Relaxed crystal structures

CrPd (P4/mmm), relaxed in r2SCAN:
{"group": "P4/mmm", "cell": {"a": 2.781, "c": 3.766}, "sites": [["Cr", "1a", 0, 0, 0], ["Pd", "1d", 0.5, 0.5, 0.5]]}
